Relaxed crystal structures

Ta2Ni7 (C2/m), relaxed in r2SCAN:
{"group": "C2/m", "cell": {"a": 4.526, "b": 7.997, "c": 6.148, "beta": 107.28}, "sites": [["Ta", "4i", 0.3879, 0, 0.7351], ["Ni", "2a", 0, 0, 0], ["Ni", "4e", 0.25, 0.25, 0], ["Ni", "8j", 0.1424, 0.1596, 0.3489]]}

Ta2Ni7 (C2/m), relaxed in r2SCAN:
{"group": "C2/m", "cell": {"a": 8.206, "b": 3.591, "c": 7.691, "beta": 109.74}, "sites": [["Ta", "4i", 0.6709, 0, 0.2273], ["Ni", "2a", 0, 0, 0], ["Ni", "4i", 0.3346, 0, 0.1094], ["Ni", "4i", 0.0024, 0, 0.335], ["Ni", "4i", 0.34, 0, 0.447]]}

Ta4Nb3 (R-3m), relaxed in r2SCAN:
{"group": "R-3m", "cell": {"a": 4.681, "c": 19.95}, "sites": [["Ta", "6c", 0, 0, 0.1417], ["Ta", "6c", 0, 0, 0.2855], ["Nb", "3a", 0, 0, 0], ["Nb", "6c", 0, 0, 0.4296]]}

Ta4C5 (I4/m), relaxed in r2SCAN:
{"group": "I4/m", "cell": {"a": 7.039, "c": 4.371}, "sites": [["Ta", "8h", 0.1061, 0.2936, 0], ["C", "2a", 0, 0, 0], ["C", "8h", 0.1921, 0.6057, 0]]}
